Relaxed structures from a DFT study of a neutral Sb atom on Si's site in clean Si(111)-2×2 with adatoms

They can include metastable forms and reference structures, such as a clean host or a free molecule. Learned potentials proposed many of the starting structures, and made any amorphous part.

A slab (H12SbSi122, net moment 1 μB), relaxed in r2SCAN+rVV10 with the first 36 atoms held:
135
Lattice="13.3149 0 0 6.6575 11.5311 0 0 0 27.5" pbc="T T F"
H 4.438 0 6
H 11.096 0 6
H 1.11 1.922 6
H 7.767 1.922 6
H 4.438 3.844 6
H 11.096 3.844 6
H 7.767 5.766 6
H 14.425 5.766 6
H 4.438 7.687 6
H 11.096 7.687 6
H 7.767 9.609 6
H 14.425 9.609 6
Si 4.438 0 7.49
Si 11.096 0 7.49
Si 1.11 1.922 7.49
Si 7.767 1.922 7.49
Si 4.438 3.844 7.49
Si 11.096 3.844 7.49
Si 7.767 5.766 7.49
Si 14.425 5.766 7.49
Si 4.438 7.687 7.49
Si 11.096 7.687 7.49
Si 7.767 9.609 7.49
Si 14.425 9.609 7.49
Si 0 0 8.275
Si 6.657 0 8.275
Si 3.329 1.922 8.275
Si 9.986 1.922 8.275
Si 6.658 3.844 8.275
Si 13.315 3.844 8.275
Si 3.329 5.766 8.275
Si 9.986 5.766 8.275
Si 6.657 7.687 8.275
Si 13.315 7.687 8.275
Si 9.986 9.609 8.275
Si 16.644 9.609 8.275
Si 0.006 0.006 10.624
Si 3.316 1.921 10.623
Si 10.005 1.89 10.627
Si 13.327 3.836 10.623
Si 6.626 3.852 10.615
Si 9.995 5.797 10.615
Si 16.641 5.767 10.637
Si 6.658 7.686 10.622
Si 13.322 7.698 10.623
Si 9.987 9.612 10.637
Si 16.635 9.607 10.624
Si 13.316 11.517 10.623
Si 8.877 3.843 11.268
Si 2.218 0.001 11.439
Si 5.543 1.91 11.37
Si 12.219 1.925 11.439
Si 2.223 3.843 11.439
Si 5.546 5.778 11.438
Si 12.218 5.764 11.37
Si 8.867 7.695 11.438
Si 15.533 7.689 11.439
Si 12.204 9.605 11.439
Si 18.861 9.613 11.373
Si 15.525 11.521 11.439
Si 5.501 1.908 13.7
Si 12.241 5.8 13.7
Si 18.86 9.613 13.703
Si 2.215 0.007 13.803
Si 12.247 1.891 13.804
Si 2.217 3.837 13.803
Sb 8.875 3.846 13.83
Si 5.511 5.783 13.802
Si 8.88 7.727 13.802
Si 15.53 7.694 13.803
Si 12.212 9.608 13.803
Si 15.54 11.48 13.804
Si 4.44 0.011 14.562
Si 7.63 1.755 14.632
Si 1.133 1.918 14.642
Si 4.45 3.816 14.565
Si 11.309 3.879 14.632
Si 14.414 5.77 14.562
Si 11.114 7.663 14.565
Si 17.755 7.737 14.561
Si 7.724 9.633 14.561
Si 14.416 9.587 14.642
Si 17.773 11.497 14.57
Si 7.672 5.93 14.712
Si 4.483 0.068 16.919
Si 4.475 3.775 16.918
Si 14.344 5.761 16.919
Si 11.137 7.621 16.918
Si 17.787 7.763 16.918
Si 7.685 9.618 16.918
Si 17.792 11.464 16.918
Si 1.109 1.92 17.018
Si 7.69 1.906 16.964
Si 11.148 3.902 16.964
Si 14.426 9.608 17.018
Si 7.759 5.78 17.067
Si 16.644 5.768 17.337
Si 9.984 9.61 17.337
Si 9.99 1.915 17.358
Si 13.316 0.009 17.842
Si 3.322 1.919 17.83
Si 6.65 3.848 17.844
Si 9.986 5.774 17.844
Si 6.649 7.702 17.849
Si 13.321 7.692 17.83
Si 16.635 9.613 17.842
Si 13.336 3.835 17.863
Si 13.312 11.509 17.863
Si 9.983 1.927 19.632
Si 16.642 5.771 19.609
Si 9.983 9.613 19.609
Si 3.475 1.924 20.232
Si 6.612 3.721 20.246
Si 10.115 5.744 20.246
Si 13.24 7.562 20.232
Si 6.579 7.823 20.247
Si 16.773 9.639 20.243
Si 19.882 11.434 20.243
Si 6.611 0.12 20.258
Si 13.234 3.944 20.258
Si 15.585 3.941 20.74
Si 5.441 5.762 20.735
Si 15.592 7.604 20.731
Si 8.933 7.778 20.735
Si 12.095 9.614 20.74
Si 8.92 11.439 20.731
Si 8.955 0.139 20.785
Si 12.045 1.924 20.784
Si 8.953 3.71 20.782
Si 5.551 1.924 21.333
Si 12.201 5.764 21.333
Si 18.854 9.624 21.341
Si 3.331 5.77 22.009
Si 9.981 9.609 22.009
Si 9.985 1.924 22.208

A slab (H12SbSi122, net moment 1 μB), relaxed in r2SCAN+rVV10 with the first 36 atoms held:
135
Lattice="13.3149 0 0 6.6575 11.5311 0 0 0 27.5" pbc="T T F"
H 4.438 0 6
H 11.096 0 6
H 1.11 1.922 6
H 7.767 1.922 6
H 4.438 3.844 6
H 11.096 3.844 6
H 7.767 5.766 6
H 14.425 5.766 6
H 4.438 7.687 6
H 11.096 7.687 6
H 7.767 9.609 6
H 14.425 9.609 6
Si 4.438 0 7.49
Si 11.096 0 7.49
Si 1.11 1.922 7.49
Si 7.767 1.922 7.49
Si 4.438 3.844 7.49
Si 11.096 3.844 7.49
Si 7.767 5.766 7.49
Si 14.425 5.766 7.49
Si 4.438 7.687 7.49
Si 11.096 7.687 7.49
Si 7.767 9.609 7.49
Si 14.425 9.609 7.49
Si 0 0 8.275
Si 6.657 0 8.275
Si 3.329 1.922 8.275
Si 9.986 1.922 8.275
Si 6.658 3.844 8.275
Si 13.315 3.844 8.275
Si 3.329 5.766 8.275
Si 9.986 5.766 8.275
Si 6.657 7.687 8.275
Si 13.315 7.687 8.275
Si 9.986 9.609 8.275
Si 16.644 9.609 8.275
Si 0.003 0.007 10.625
Si 3.283 1.921 10.614
Si 9.994 1.922 10.636
Si 13.317 3.837 10.624
Si 6.68 3.884 10.613
Si 9.979 5.768 10.625
Si 16.639 5.773 10.636
Si 6.663 7.683 10.625
Si 13.319 7.694 10.625
Si 9.982 9.602 10.636
Si 16.636 9.608 10.624
Si 13.337 11.492 10.614
Si 5.549 1.924 11.187
Si 8.887 0.003 11.439
Si 12.212 1.922 11.44
Si 8.888 3.841 11.438
Si 15.531 3.854 11.439
Si 5.54 5.775 11.438
Si 12.206 5.764 11.372
Si 8.873 7.682 11.442
Si 15.53 7.693 11.439
Si 12.197 9.601 11.442
Si 18.861 9.61 11.372
Si 8.874 11.519 11.441
Sb 5.545 1.917 13.712
Si 12.205 5.765 13.702
Si 5.548 9.608 13.702
Si 12.216 1.921 13.804
Si 8.908 3.881 13.803
Si 15.486 3.852 13.804
Si 5.565 5.811 13.803
Si 8.873 7.681 13.806
Si 15.528 7.696 13.803
Si 12.219 9.562 13.807
Si 8.829 11.519 13.807
Si 15.565 11.494 13.804
Si 7.915 1.922 14.633
Si 14.421 1.92 14.645
Si 11.137 3.876 14.561
Si 4.365 3.972 14.633
Si 7.77 5.77 14.645
Si 14.375 5.784 14.561
Si 11.106 7.631 14.566
Si 17.761 7.739 14.561
Si 7.714 9.589 14.566
Si 14.425 9.605 14.645
Si 11.019 11.398 14.647
Si 17.794 11.497 14.561
Si 11.137 3.922 16.917
Si 14.337 5.772 16.917
Si 11.134 7.621 16.916
Si 4.486 7.762 16.917
Si 7.691 9.609 16.916
Si 17.803 11.458 16.917
Si 4.466 0.049 16.972
Si 7.703 1.918 16.968
Si 14.418 1.919 17.019
Si 4.467 3.786 16.967
Si 7.773 5.776 17.018
Si 14.426 9.602 17.019
Si 10.01 1.922 17.351
Si 16.633 5.786 17.353
Si 9.976 9.591 17.375
Si 0.006 0.002 17.843
Si 13.319 3.84 17.83
Si 6.669 3.863 17.838
Si 9.982 5.769 17.844
Si 6.663 7.685 17.843
Si 13.313 7.693 17.844
Si 16.639 9.61 17.831
Si 3.308 1.921 17.852
Si 13.325 11.512 17.851
Si 9.989 1.924 19.619
Si 16.641 5.77 19.621
Si 9.982 9.604 19.649
Si 6.585 3.72 20.241
Si 13.243 3.971 20.233
Si 10.118 5.791 20.244
Si 13.227 7.587 20.244
Si 6.614 7.812 20.243
Si 16.792 9.611 20.233
Si 6.614 11.405 20.244
Si 6.573 0.098 20.251
Si 3.457 1.899 20.252
Si 8.927 0.096 20.738
Si 12.106 1.914 20.742
Si 8.939 3.757 20.738
Si 2.278 3.934 20.739
Si 5.44 5.776 20.738
Si 15.577 7.598 20.743
Si 8.952 7.816 20.797
Si 12.048 9.606 20.79
Si 8.953 11.395 20.789
Si 5.546 1.917 21.334
Si 12.204 5.769 21.334
Si 5.554 9.608 21.333
Si 9.993 1.922 22.017
Si 16.641 5.773 22.019
Si 9.984 9.607 22.214
